Relaxed structures: amorphous Ta70Ti19Si11 oxide

A learned potential made each cell by melting and quenching, and DFT then relaxed it at 0 K.

A cell of the glass, with its volume free (O68Si3Ta20Ti6), relaxed in r2SCAN+rVV10:
97
Lattice="11.1091 0 0 0 11.1091 0 0 0 11.1091" pbc="T T T"
Ta 9.925 7.654 0.043
O 10.153 1.065 0.121
O 5.828 3.935 0.127
O 1.67 0.092 0.17
O 4.003 6.02 0.165
Ti 1.368 9.466 0.182
O 5.564 1.427 0.737
Ti 9.254 4.277 0.728
Ta 6.293 10.635 0.778
O 8.038 2.648 0.878
Si 6.391 2.749 1.086
O 6.772 8.747 1.144
Ta 9.012 0.859 1.633
O 8.089 5.307 1.71
Ta 2.676 2.44 1.842
Ti 4.029 5.771 1.947
O 9.812 7.754 1.864
O 1.282 8.963 1.933
O 9.729 10.266 1.949
O 10.439 4.033 1.95
O 3.751 3.898 2.12
O 7.305 0.377 2.246
O 4.016 7.803 2.236
O 5.151 10.097 2.43
O 2.303 6.181 2.496
O 5.811 6.154 2.481
Ti 5.79 8.11 2.519
O 6.256 3.283 2.631
O 3.373 0.906 2.66
O 1.267 2.845 2.954
O 9.798 1.654 3.091
Ta 7.24 4.721 3.316
Ta 10.514 9.159 3.265
Ta 2.319 7.904 3.412
Si 4.103 10.794 3.466
Ta 10.633 3.232 3.833
O 8.69 3.754 3.947
O 3.065 9.638 3.9
O 0.443 10.648 3.883
O 0.556 7.833 4.11
O 6.306 8.109 4.308
O 9.22 9.239 4.641
O 4.839 0.325 4.761
O 8.502 6.286 4.826
O 6.172 5.233 4.864
O 10.812 4.773 5.049
O 3.106 7.192 5.048
O 0.043 2.054 5.273
Ti 0.782 0.389 5.445
Ta 6.841 6.863 5.606
O 2.52 0.58 6.003
O 4.108 2.924 6.342
Ta 9.63 5.475 6.344
O 10.919 10.345 6.449
Ta 4.343 1.046 6.458
O 6.388 1.661 6.568
Ta 9.477 9.078 6.588
O 8.814 3.695 6.667
O 10.211 7.401 6.671
O 2.686 5.03 6.75
Ta 3.468 6.789 6.835
O 7.571 8.399 6.863
O 5.35 6.671 6.951
O 7.866 6.026 7.298
O 3.393 8.535 7.548
Ta 7.663 2.499 7.554
O 4.907 10.833 7.734
Ti 3.166 3.586 7.769
O 10.677 5.289 7.959
O 9.248 9.775 8.346
O 3.342 1.726 8.369
O 8.614 1.24 8.508
O 2.53 6.532 8.646
O 1.369 3.158 8.684
Ta 7.116 7.333 8.668
O 6.732 3.409 8.862
O 0.148 0.762 8.951
O 4.292 4.336 9.004
O 5.685 8.418 9.031
Ta 4.125 9.662 8.974
O 2.459 10.603 9.011
Ta 0.131 4.393 9.492
Ta 1.873 1.217 9.587
O 6.411 5.862 9.603
Ta 9.609 0.035 9.684
Si 5.742 4.4 9.702
O 8.406 7.793 9.935
O 9.912 3.362 10.168
Ta 2.432 6.653 10.433
O 2.925 8.584 10.55
O 10.555 9.52 10.616
O 4.939 10.4 10.573
O 1.411 5.043 10.723
O 9.956 5.76 10.761
O 0.716 7.507 10.866
O 7.93 10.925 10.853
O 2.341 2.432 11.104

A cell of the glass, with its volume free (O70Si4Ta20Ti6), relaxed in r2SCAN+rVV10:
100
Lattice="11.2666 0 0 0 11.2666 0 0 0 11.2666" pbc="T T T"
O 8.822 0.948 0.153
Ta 1.603 2.614 0.165
O 3.147 1.576 0.607
O 3.922 5.96 0.648
O 6.932 5.386 0.684
Ta 11.027 7.149 0.743
O 0.442 8.949 0.671
O 7.667 9.871 0.682
O 8.903 3.491 0.838
Si 1.84 9.659 1.042
O 6.202 1.467 1.153
Ta 7.642 0.367 1.508
O 0.988 3.351 1.734
O 2.777 8.506 1.723
O 9.631 6.204 1.788
Ta 8.347 4.865 2.022
O 1.591 10.823 2.174
O 0.938 6.751 2.341
Ta 3.519 6.864 2.327
O 6.34 10.504 2.589
O 8.604 1.118 2.937
O 5.086 7.594 2.907
O 3.152 5.033 2.982
Ti 1.681 4.091 3.274
O 6.935 5.018 3.368
O 9.122 4.05 3.641
Ta 5.756 9.323 3.832
O 3.867 9.984 3.758
O 0.714 8.882 3.923
Ta 2.042 10.174 3.904
O 0.456 5.019 4.169
O 2.769 7.267 4.192
O 7.377 8.314 4.205
Ta 0.59 6.951 4.269
O 2.025 2.705 4.41
O 9.126 10.382 4.45
Ti 8.907 1.04 4.73
O 10.078 7.374 4.675
Ta 7.74 4.317 5.002
O 1.591 0.263 5.092
O 10.554 1.781 5.206
O 6.214 10.662 5.166
O 7.615 2.271 5.256
Ta 8.871 8.771 5.296
O 4.971 8.575 5.722
O 5.949 4.67 5.754
Ta 1.031 2.148 5.878
Ti 3.414 7.63 5.879
O 8.381 5.768 6.034
O 2.335 9.224 6.002
O 1.379 6.575 6.084
O 10.225 9.449 6.624
O 8.67 0.405 6.67
O 0.949 3.845 6.654
O 4.146 11.209 6.733
O 7.599 9.044 6.795
O 4.1 6.36 6.914
Ta 5.975 9.987 6.937
O 2.492 1.581 7.09
O 8.59 3.553 7.076
Si 0.889 5.411 7.146
Ta 2.279 10.803 7.069
O 0.479 0.376 7.401
O 3.811 3.575 7.416
Ta 5.214 4.89 7.466
O 10.635 5.649 7.474
Ta 4.481 1.763 7.621
O 6.056 2.907 7.606
O 6.304 0.499 7.717
Ta 7.807 1.954 7.713
Ta 10.059 10.902 7.798
Ta 8.798 5.425 7.997
O 4.904 9.187 8.339
O 6.86 5.356 8.363
O 1.86 5.615 8.413
O 8.893 7.256 8.534
O 9.528 1.372 8.7
O 2.471 10.069 8.696
O 9.854 9.751 9.267
O 4.156 1.455 9.363
O 4.464 5.422 9.438
O 9.357 4.305 9.498
O 7.536 2.373 9.574
Si 8.92 8.44 9.62
O 7.404 9.043 9.62
Ti 2.622 5.822 9.982
O 2.934 7.677 9.98
Ta 3.877 9.239 9.963
Ta 9.282 2.58 10.44
O 2.323 3.997 10.544
O 11.253 2.177 10.588
O 5.488 10.854 10.596
O 0.859 6.202 10.929
O 9.547 7.76 10.941
Si 6.507 9.569 10.872
O 5.102 3.34 11.105
Ti 5.376 5.089 11.084
O 5.314 8.459 11.071
O 2.738 10.279 11.145
Ti 4.837 1.525 11.16

A cell of the glass, with its volume free (O73Si3Ta22Ti6), relaxed in r2SCAN+rVV10:
104
Lattice="11.3646 0 0 0 11.3646 0 0 0 11.3646" pbc="T T T"
O 2.804 5.209 0.095
O 10.272 5.589 0.289
Ta 4.433 4.158 0.478
O 7.81 6.276 0.53
O 10.869 11.31 0.534
O 0.746 7.345 0.726
Ta 3.772 11.117 0.661
O 8.083 1.016 0.876
Ta 2.484 8.268 0.883
Ti 7.804 8.39 0.909
Ti 9.021 10.865 1.084
O 2.28 0.689 1.356
O 7.897 3.687 1.412
O 9.506 7.884 1.65
O 4.15 9.41 1.625
O 0.222 2.087 1.661
O 5.256 0.478 1.782
O 3.209 3.277 1.763
O 5.467 4.674 2.038
O 7.606 9.939 2.032
Ta 10.728 6.522 2.125
O 1.387 9.485 2.142
O 0.686 4.995 2.214
Ta 7.223 5.282 2.216
Ta 0.71 11.167 2.201
O 3.344 7.21 2.284
Ta 1.461 3.363 2.385
O 6.548 7.268 2.364
O 10.143 10.798 2.83
O 9.258 5.492 2.962
Ta 4.939 8.051 2.967
Ta 6.324 11.339 3.213
O 0.018 7.183 3.747
O 5.622 9.716 3.703
O 1.173 0.283 3.915
O 8.059 0.524 3.896
O 7.104 5 4.1
O 1.471 3.066 4.174
Si 9.351 10.987 4.272
O 5.379 0.924 4.511
O 9.516 3.052 4.674
O 4.879 7.522 4.702
O 8.852 9.527 4.796
Ta 8.816 4.765 4.909
O 0.671 9.227 5.224
O 10.349 0.331 5.337
O 2.772 4.994 5.505
O 9.921 6.112 5.49
Ta 11.222 7.562 5.679
Ta 1.127 11.007 5.809
O 3.575 2.302 5.983
O 2.95 11.073 6.024
Ti 10.505 2.258 6.067
Ta 1.985 3.315 6.085
Ta 4.679 0.712 6.326
O 7.212 7.997 6.283
Si 8.477 9.02 6.322
O 0.952 1.55 6.368
O 0.025 3.77 6.386
O 5.249 10.157 6.356
Ta 5.281 8.345 6.517
O 7.918 4.606 6.611
O 5.053 5.929 6.728
O 3.359 7.931 6.67
O 1.097 6.722 6.762
O 9.879 8.344 6.815
O 6.533 1.074 6.95
Ta 2.983 6.144 7.015
O 8.077 10.32 7.183
O 9.243 1.97 7.373
O 0.43 10.503 7.53
Ta 6.402 5.016 7.66
O 2.235 4.131 7.847
Ta 8.069 0.684 8.025
O 4.256 1.128 8.166
O 5.709 3.499 8.396
O 5.256 8.309 8.416
O 3.531 5.988 8.879
O 6.695 6.241 8.983
O 9.494 11.206 9.131
Ti 11.159 10.542 9.184
Ti 5.009 2.037 9.487
O 0.834 5.991 9.521
O 7.13 1.486 9.564
O 0.765 0.684 9.742
O 9.367 6.792 9.741
Ta 2.176 4.671 9.773
O 0.002 8.827 9.854
Ta 5.237 7.252 10.016
O 3.679 3.245 10.139
O 8.246 4.277 10.211
Ti 11.093 7.135 10.361
O 4.554 0.543 10.581
O 9.687 2.239 10.589
O 0.977 3.356 10.586
Si 8.864 5.656 10.788
O 3.558 7.665 10.829
Ta 0.022 1.796 11.028
O 5.295 5.581 10.979
O 6.281 8.312 11.129
Ta 7.79 2.614 11.163
O 8.7 9.589 11.226
O 2.531 9.916 11.185
O 5.854 2.855 11.295

A cell of the glass, with its volume free (O68Si3Ta20Ti6), relaxed in r2SCAN+rVV10:
97
Lattice="10.9147 0 0 0 10.9147 0 0 0 10.9147" pbc="T T T"
O 1.333 9.404 0.355
O 7.444 0.288 0.525
O 7.56 3.666 0.524
O 3.732 5.037 0.649
O 5.964 6.67 0.71
O 2.655 0.637 0.847
O 3.548 7.913 1.068
O 10.325 7.409 1.19
Ta 1.69 7.794 1.264
Ta 8.676 10.066 1.28
Ti 4.439 0.949 1.498
O 0.343 2.575 1.584
Ti 0.824 0.925 1.694
O 6.029 2.187 1.719
Ta 4.47 6.284 1.787
O 10.12 0.018 2.035
O 7.887 8.442 2.051
O 5.057 10.274 2.207
Ta 6.947 3.842 2.317
O 8.126 5.471 2.475
O 2.387 6.435 2.659
Ta 9.251 6.882 2.733
O 5.411 4.832 2.782
O 0.952 8.825 2.817
O 3.718 1.926 2.871
Ti 6.225 9.181 3.075
O 7.539 10.691 3.115
O 5.173 7.508 3.306
O 1.527 0.624 3.511
O 10.758 6.066 3.485
O 7.947 2.865 3.553
O 1.692 3.961 3.943
Ta 2.543 2.35 4.284
Ta 7.727 1.094 4.415
Ta 1.562 5.852 4.387
O 8.834 7.75 4.388
Ta 1.463 9.534 4.442
O 9.601 1.074 4.542
O 5.975 9.205 4.825
O 3.314 9.409 4.828
O 6.043 1.841 4.95
O 3.374 6.269 4.986
Ta 4.417 7.867 5.111
O 1.27 7.754 5.162
O 3.882 3.154 5.319
O 0.273 10.231 5.674
O 10.519 3.125 5.777
O 1.806 1.565 5.887
O 7.592 0.041 6.029
Ta 10.829 1.223 5.97
Si 8.92 7.311 5.973
Si 5.204 2.628 6.079
O 8.898 5.699 6.074
O 0.709 5.523 6.152
O 6.001 3.873 6.734
O 5.082 7.4 6.747
O 10.218 7.91 6.699
O 7.688 8.057 6.718
Ta 10.016 4.401 7.068
O 4.796 1.614 7.26
Ta 6.981 9.696 7.301
Ta 0.945 7.193 7.399
O 2.625 8.164 7.368
O 9.841 1.048 7.51
O 5.142 9.91 7.484
O 8.395 3.639 7.662
Si 6.879 3.929 8.1
O 1.956 5.764 8.309
O 10.288 5.842 8.382
Ta 4.286 8.304 8.397
O 10.85 3.341 8.563
O 8.025 10.474 8.646
O 0.573 10.419 8.698
O 6.7 5.333 8.859
Ti 4.394 2.052 8.97
O 4.004 3.824 8.974
O 6.247 8.326 9.037
O 2.77 1.301 9.095
O 6.456 2.687 9.102
O 0.394 7.893 9.108
Ta 9.741 0.259 9.275
O 4.208 6.691 9.416
O 3.446 9.542 9.566
Ta 2.909 5.132 9.776
Ti 6.682 6.796 9.914
Ta 1.985 10.696 9.931
O 9.049 1.866 10.13
Ta 10.31 6.621 10.162
O 8.459 7.06 10.195
Ta 10.888 3.115 10.437
O 1.73 3.714 10.411
O 0.381 1.016 10.569
O 5.081 1.292 10.602
O 9.521 9.709 10.578
Ti 6.976 2.021 10.824
O 10.119 4.79 10.829
O 1.415 6.403 10.873

A cell of the glass, with its volume free (O73Si4Ta22Ti5), relaxed in r2SCAN+rVV10:
104
Lattice="11.3066 0 0 0 11.3066 0 0 0 11.3066" pbc="T T T"
Ta 5.901 4.699 0.25
O 9.338 3.515 0.444
Ta 4.736 1.571 0.553
O 6.019 6.817 0.597
O 8.754 7.467 0.621
Ti 2.901 5.169 0.672
O 1.841 6.674 0.805
Si 0.228 10.613 0.813
O 3.831 10.922 0.841
O 6.311 2.856 0.927
Ta 0.059 7.25 0.911
O 7.989 0.912 0.999
Ta 1.438 2.366 0.996
O 1.408 0.372 1.119
O 10.664 5.568 1.066
O 1.197 9.218 1.053
O 7.507 5.026 1.281
O 3.215 2.172 1.588
O 4.469 4.769 1.676
Ta 2.839 9.778 1.937
O 1.623 4.229 1.953
Ta 7.35 7.047 2.034
O 10.547 10.525 2.105
O 5.481 0.864 2.171
Ta 9.341 4.592 2.199
O 0.141 2.131 2.428
Ta 7.156 1.776 2.469
O 3.758 8.292 2.605
O 10.997 7.925 2.671
O 7.051 8.771 2.765
O 8.548 3.031 2.921
O 8.759 6.21 3.037
O 6.111 6.185 3.279
O 5.988 3.104 3.499
O 10.732 4.439 3.508
O 2.364 10.189 3.662
O 7.518 0.392 3.82
Ta 5.124 4.679 3.831
Ta 10.7 9.457 3.759
Ta 1.325 4.535 3.865
O 3.226 4.637 3.986
Ti 11.273 1.768 4.198
O 8.996 9.287 4.301
Ta 7.126 9.977 4.311
Ti 3.902 8.554 4.523
O 1.162 6.271 4.579
O 5.246 9.764 4.567
O 0.175 11.214 4.622
O 1.219 2.892 4.868
O 9.816 2.25 5.128
O 4.585 7.136 5.3
O 0.241 8.701 5.319
O 5.29 4.613 5.697
Ti 1.524 10.339 5.821
O 2.568 8.719 5.898
O 2.938 0.134 6.079
O 7.459 10.123 6.187
Ta 1.173 7.088 6.381
O 8.366 4.52 6.473
O 5.583 0.541 6.587
Ta 9.099 2.855 6.78
O 2.718 6.188 6.822
O 7.978 1.376 6.912
O 0.149 5.532 7.02
Ta 4.656 5.952 6.964
Si 7.037 0.063 7.142
Si 4.085 0.491 7.173
O 6.566 6.293 7.289
O 0.637 10.586 7.424
O 10.836 2.954 7.588
O 3.746 1.946 7.786
O 0.791 7.994 8.039
Si 0.331 4.33 8.091
O 4.401 4.512 8.241
O 1.842 3.853 8.32
Ta 7.816 5.344 8.276
O 4.527 7.297 8.407
O 4.1 10.704 8.363
O 8.554 3.539 8.735
O 7.172 10.994 8.682
O 9.639 9.293 8.752
O 9.023 6.576 8.888
Ta 0.218 9.559 8.98
Ta 3.403 3.176 9.156
O 10.925 4.569 9.528
O 6.939 7.997 9.681
O 9.096 1.298 9.815
O 6.683 5.161 9.834
O 1.958 9.967 9.825
Ta 5.172 7.471 10.138
Ta 8.803 8.172 10.1
Ti 3.548 10.664 10.077
Ta 9.973 2.978 10.164
O 3.284 1.312 10.311
Ta 7.718 0.181 10.494
O 10.891 7.973 10.526
O 4.817 3.256 10.563
O 10.947 10.613 10.645
O 5.816 0.452 10.702
O 4.158 5.813 10.717
O 4.302 8.967 10.689
O 0.282 2.173 10.776
O 2.31 3.783 10.924
O 8.268 9.819 11.003
